Relaxed structures from a DFT study of Pt(MeCp)Me3 adsorbed on bare bixbyite Y2O3(111)

They can include metastable forms and reference structures, such as a clean host or a free molecule. Learned potentials proposed many of the starting structures, and made any amorphous part.

A slab (C9H16O72PtY48), relaxed in r2SCAN+rVV10 with the first 40 atoms held:
146
Lattice="14.9658 0 0 -7.4829 12.9608 0 0 0 29" pbc="T T F"
O -0.028 6.558 5
O -1.793 9.699 5
O 1.81 9.658 5.001
O 3.585 6.307 5.317
O -3.818 6.697 5.316
O 0.222 12.912 5.317
O 9.199 3.11 5.449
O 7.665 6.412 5.45
O 10.955 0.029 5.457
O 5.573 3.434 5.451
O 2.027 3.454 5.459
O 9.457 9.473 5.458
Y 7.277 2.026 5.811
Y 9.565 5.29 5.811
Y 5.596 5.64 5.811
Y -0.003 8.639 5.75
Y -1.866 5.791 5.893
Y 3.393 8.45 5.894
Y -1.538 11.675 5.894
Y 11.103 2.109 6.04
Y 3.754 2.286 6.041
Y 1.62 5.535 6.039
Y 7.582 8.562 6.041
Y -3.504 8.785 6.039
Y 1.873 11.597 6.039
Y 0.318 2.337 6.259
Y -5.621 11.512 6.259
Y 5.294 12.068 6.259
O 1.976 0.774 6.368
O 13.301 1.325 6.368
O 7.161 10.857 6.368
O 5.379 0.816 6.641
O 11.563 4.25 6.64
O 5.496 7.889 6.642
O -0.355 4.382 6.806
O 3.86 10.463 6.805
O -3.515 11.072 6.805
O -1.696 7.598 7.076
O 1.743 7.694 7.076
O -0.058 10.624 7.076
O 7.54 2.294 7.971
O 5.676 5.276 7.975
O 9.209 5.405 7.975
O 11.001 1.9 8.213
O 3.622 2.483 8.214
O 7.821 8.574 8.211
O 0.284 2.109 8.444
O 2 5.135 8.364
O -4.053 8.653 8.356
O -5.808 11.65 8.439
O 2.04 12.134 8.353
O 5.508 12.152 8.437
Y 2.137 0.881 8.825
Y 5.592 1.327 8.828
Y 11.013 4.158 8.808
Y 5.853 7.446 8.8
Y 7.17 10.671 8.812
Y 13.127 1.4 8.851
Y -0.002 4.325 9.021
Y 7.477 4.319 9.011
Y -3.74 10.799 9.012
Y 3.723 10.791 9.014
Y 9.089 1.181 9.204
Y 3.943 4.476 9.217
Y 1.829 7.252 9.214
Y 9.386 7.295 9.22
Y -2.139 7.764 9.198
Y 0.304 10.941 9.22
O -0.292 6.532 9.607
O 1.991 9.454 9.628
O -1.701 9.946 9.578
O -2.013 3.496 9.694
O 5.458 9.454 9.673
O -3.453 12.947 9.679
O 7.155 0.072 9.846
O 11.337 6.152 9.822
O 3.97 6.741 9.815
O 5.747 3.244 10.048
O 9.275 3.381 10.043
O 7.407 6.36 10.057
O 13.206 0.898 10.993
O 1.678 1.046 10.961
O 7.51 10.992 10.96
O 0.348 4.258 11.239
O -3.978 10.536 11.226
O 3.682 11.131 11.224
O 9.49 0.78 11.327
O 3.394 4.387 11.389
O 9.577 7.827 11.392
O 0.291 10.726 11.566
O 1.675 7.326 11.674
O -1.981 7.867 11.67
Y -0.313 6.314 11.784
Y -1.853 10.096 11.761
Y 2.179 9.577 11.86
Y 5.611 9.97 11.917
Y -1.633 3.104 11.996
Y 11.213 6.357 11.992
Y 3.853 6.527 11.98
Y -3.964 12.82 11.985
Y 7.463 0.029 12.116
Y 11.452 0.195 12.145
Y 1.866 2.86 12.144
Y 9.022 9.93 12.116
Y 0.022 0.032 12.23
Y 9.354 3.01 12.205
Y 5.405 3.341 12.214
Y 7.685 6.61 12.219
O 7.3 2.232 12.561
O -2.028 5.186 12.579
O 9.384 5.215 12.585
O 5.765 5.527 12.583
O 4.05 8.605 12.573
O -1.971 12.139 12.551
O 3.806 1.945 12.719
O 11.37 2.348 12.705
O 7.256 8.704 12.73
O 0.024 2.069 13.047
O -5.707 11.903 13.026
O 5.676 11.919 13.192
H 0.453 8.772 13.976
H 3.644 10.595 14.13
C 2.755 11.179 14.395
H 2.134 8.514 14.492
C 2.583 12.591 14.46
H 10.836 0.393 14.57
C 1.5 10.57 14.628
C 1.229 9.097 14.691
C 1.22 12.838 14.734
C 0.557 11.599 14.818
H 8.266 0.846 14.946
H 6.202 9.066 14.944
H -0.498 11.463 15.02
H 7.921 11.648 15.008
Pt 5.35 11.437 15.215
H 14.651 0.177 15.64
H 0.864 8.796 15.676
C 7.194 12.046 15.719
C 5.738 9.54 15.814
H 4.792 9.065 16.071
H 6.409 9.525 16.671
H 7.44 11.75 16.738
C 4.731 11.596 17.148
H 3.777 11.079 17.272
H 4.579 12.667 17.316
H 5.444 11.22 17.882

A slab (C9H16O72PtY48), relaxed in r2SCAN+rVV10 with the first 40 atoms held:
146
Lattice="14.9658 0 0 -7.4829 12.9608 0 0 0 29" pbc="T T F"
O -0.028 6.558 5
O -1.793 9.699 5
O 1.81 9.658 5.001
O 3.585 6.307 5.317
O -3.818 6.697 5.316
O 0.222 12.912 5.317
O 9.199 3.11 5.449
O 7.665 6.412 5.45
O 10.955 0.029 5.457
O 5.573 3.434 5.451
O 2.027 3.454 5.459
O 9.457 9.473 5.458
Y 7.277 2.026 5.811
Y 9.565 5.29 5.811
Y 5.596 5.64 5.811
Y -0.003 8.639 5.75
Y -1.866 5.791 5.893
Y 3.393 8.45 5.894
Y -1.538 11.675 5.894
Y 11.103 2.109 6.04
Y 3.754 2.286 6.041
Y 1.62 5.535 6.039
Y 7.582 8.562 6.041
Y -3.504 8.785 6.039
Y 1.873 11.597 6.039
Y 0.318 2.337 6.259
Y -5.621 11.512 6.259
Y 5.294 12.068 6.259
O 1.976 0.774 6.368
O 13.301 1.325 6.368
O 7.161 10.857 6.368
O 5.379 0.816 6.641
O 11.563 4.25 6.64
O 5.496 7.889 6.642
O -0.355 4.382 6.806
O 3.86 10.463 6.805
O -3.515 11.072 6.805
O -1.696 7.598 7.076
O 1.743 7.694 7.076
O -0.058 10.624 7.076
O 7.552 2.281 7.977
O 5.673 5.271 7.978
O 9.202 5.392 7.974
O 10.997 1.899 8.213
O 3.625 2.485 8.213
O 7.812 8.576 8.211
O 0.289 2.11 8.438
O 2.007 5.126 8.359
O -4.049 8.658 8.355
O -5.802 11.65 8.44
O 2.034 12.133 8.36
O 5.506 12.155 8.442
Y 2.134 0.876 8.824
Y 5.578 1.34 8.805
Y 13.132 1.413 8.833
Y 11.012 4.168 8.813
Y 5.846 7.456 8.808
Y 7.174 10.667 8.842
Y -0.004 4.32 9.018
Y 7.478 4.319 9.015
Y -3.739 10.792 9.021
Y 3.738 10.798 9.02
Y 9.112 1.183 9.219
Y 3.947 4.476 9.225
Y 1.823 7.226 9.2
Y 9.379 7.296 9.21
Y -2.143 7.763 9.208
Y 0.301 10.927 9.203
O -0.291 6.521 9.589
O 1.971 9.442 9.603
O -1.687 9.957 9.607
O -2.013 3.509 9.682
O 5.446 9.463 9.686
O -3.443 12.946 9.672
O 7.143 0.068 9.816
O 11.325 6.157 9.824
O 3.962 6.738 9.823
O 5.751 3.232 10.06
O 9.278 3.364 10.055
O 7.394 6.351 10.05
O 13.215 0.946 10.962
O 1.688 1.042 10.954
O 7.544 10.966 10.973
O 0.341 4.256 11.236
O -3.969 10.532 11.242
O 3.619 11.134 11.236
O 9.467 0.754 11.389
O 3.395 4.382 11.398
O 9.545 7.829 11.351
O -1.975 7.858 11.607
O 1.656 7.314 11.67
O 0.315 10.753 11.671
Y -0.332 6.307 11.771
Y 2.179 9.531 11.782
Y -1.861 10.082 11.81
Y 7.387 0.082 11.981
Y -1.634 3.115 11.999
Y 11.194 6.394 12.013
Y 3.852 6.528 11.994
Y 5.608 9.999 12
Y -3.989 12.819 11.96
Y 11.565 0.19 12.141
Y 1.854 2.847 12.141
Y 9.365 3.008 12.221
Y 5.391 3.347 12.225
Y 7.679 6.615 12.215
Y 9.03 9.906 12.161
Y 14.958 0 12.272
O 7.296 2.227 12.6
O -2.048 5.2 12.582
O 9.38 5.215 12.58
O 5.756 5.524 12.59
O 4.005 8.607 12.582
O -1.984 12.154 12.575
O 3.805 1.934 12.737
O 11.372 2.332 12.726
O 7.258 8.689 12.75
O 0.017 2.078 13.037
O -5.692 11.915 13.049
O 5.669 11.942 13.041
H -3.833 8.729 13.445
H -1.55 8.647 14.072
C -4.161 8.38 14.433
H -1.398 10.439 14.355
H -3.899 7.32 14.545
H 9.713 8.456 14.511
C -1.523 9.451 14.818
H -2.199 12.74 14.814
H -4.893 11.891 15.004
H -0.663 9.268 15.466
H -2.093 7.096 15.897
Pt -3.268 9.493 15.932
C -4.461 11.486 15.915
C -2.177 12.72 15.907
H -1.168 12.462 16.238
H 5.089 0.769 16.265
C -3.178 11.766 16.458
H 8.859 10.145 16.648
C -2.601 7.675 16.669
C -5.113 10.544 16.787
H -3.454 7.101 17.035
H -1.907 7.861 17.49
C -3.019 10.972 17.643
C -4.235 10.243 17.855
H -2.159 10.984 18.296
H -4.432 9.559 18.666

A slab (C9H16O72PtY48), relaxed in r2SCAN+rVV10 with the first 40 atoms held:
146
Lattice="14.9658 0 0 -7.4829 12.9608 0 0 0 29" pbc="T T F"
O -0.028 6.558 5
O -1.793 9.699 5
O 1.81 9.658 5.001
O 3.585 6.307 5.317
O -3.818 6.697 5.316
O 0.222 12.912 5.317
O 9.199 3.11 5.449
O 7.665 6.412 5.45
O 10.955 0.029 5.457
O 5.573 3.434 5.451
O 2.027 3.454 5.459
O 9.457 9.473 5.458
Y 7.277 2.026 5.811
Y 9.565 5.29 5.811
Y 5.596 5.64 5.811
Y -0.003 8.639 5.75
Y -1.866 5.791 5.893
Y 3.393 8.45 5.894
Y -1.538 11.675 5.894
Y 11.103 2.109 6.04
Y 3.754 2.286 6.041
Y 1.62 5.535 6.039
Y 7.582 8.562 6.041
Y -3.504 8.785 6.039
Y 1.873 11.597 6.039
Y 0.318 2.337 6.259
Y -5.621 11.512 6.259
Y 5.294 12.068 6.259
O 1.976 0.774 6.368
O 13.301 1.325 6.368
O 7.161 10.857 6.368
O 5.379 0.816 6.641
O 11.563 4.25 6.64
O 5.496 7.889 6.642
O -0.355 4.382 6.806
O 3.86 10.463 6.805
O -3.515 11.072 6.805
O -1.696 7.598 7.076
O 1.743 7.694 7.076
O -0.058 10.624 7.076
O 7.554 2.278 7.979
O 5.676 5.272 7.978
O 9.203 5.393 7.975
O 10.995 1.897 8.215
O 3.626 2.485 8.213
O 7.815 8.575 8.212
O 0.289 2.11 8.438
O 2.008 5.127 8.357
O -4.049 8.658 8.355
O -5.804 11.651 8.439
O 2.031 12.132 8.362
O 5.504 12.155 8.441
Y 2.134 0.875 8.829
Y 5.578 1.339 8.808
Y 13.132 1.411 8.834
Y 11.012 4.166 8.813
Y 5.849 7.457 8.808
Y 7.173 10.668 8.843
Y -0.003 4.319 9.015
Y 7.479 4.317 9.013
Y -3.738 10.797 9.017
Y 3.738 10.798 9.02
Y 9.11 1.179 9.227
Y 3.948 4.477 9.225
Y 1.825 7.226 9.199
Y 9.384 7.296 9.212
Y -2.142 7.762 9.207
Y 0.296 10.924 9.205
O -0.288 6.521 9.585
O 1.968 9.443 9.602
O -1.69 9.955 9.607
O -2.013 3.508 9.678
O 5.446 9.462 9.686
O -3.442 12.949 9.675
O 7.139 0.061 9.825
O 11.327 6.155 9.821
O 3.963 6.741 9.822
O 5.752 3.235 10.057
O 9.279 3.366 10.059
O 7.4 6.35 10.05
O 13.214 0.944 10.962
O 1.685 1.04 10.958
O 7.539 10.966 10.973
O 0.341 4.255 11.231
O -3.979 10.539 11.227
O 3.62 11.133 11.235
O 9.462 0.749 11.398
O 3.394 4.388 11.395
O 9.559 7.825 11.363
O -1.973 7.85 11.604
O 1.656 7.313 11.674
O 0.306 10.734 11.699
Y -0.329 6.304 11.766
Y 2.181 9.532 11.779
Y -1.89 10.074 11.811
Y 7.375 0.074 11.995
Y -1.632 3.106 11.992
Y 11.202 6.393 12.014
Y 3.854 6.529 11.993
Y 5.611 9.998 12.004
Y -3.986 12.823 11.978
Y 11.565 0.187 12.143
Y 1.855 2.848 12.138
Y 9.036 9.908 12.15
Y 9.364 3.004 12.224
Y 5.394 3.349 12.223
Y 7.682 6.611 12.212
Y 7.481 12.957 12.285
O 7.295 2.227 12.593
O -2.043 5.186 12.588
O 9.386 5.215 12.605
O 5.759 5.528 12.588
O 4.005 8.608 12.586
O -1.988 12.136 12.589
O 3.807 1.944 12.721
O 11.372 2.331 12.728
O 7.266 8.683 12.753
O 0.017 2.081 13.038
O 5.667 11.94 13.043
O -5.688 11.909 13.051
H -0.223 7.855 14.258
H -4.382 10.692 14.514
H -1.093 6.315 14.566
C -3.906 9.72 14.604
H 9.322 8.316 14.675
C -4.57 8.468 14.669
C -2.491 9.469 14.674
H -1.726 10.236 14.682
C -3.569 7.436 14.78
C -2.289 8.06 14.78
H 11.216 6.372 14.878
C -0.976 7.356 14.88
H -0.585 7.364 15.901
Pt -3.503 8.817 16.716
H -3.022 11.269 17.418
H 9.084 8.332 17.648
H -4.743 10.889 17.701
C -3.72 10.532 17.817
H 10.155 6.937 17.965
H -1.915 7.177 17.954
C 10.07 8.024 17.995
H -1.217 8.825 17.96
C -2.125 8.238 18.113
H -3.509 10.364 18.872
H -4.749 8.371 19.016
H -2.472 8.38 19.135
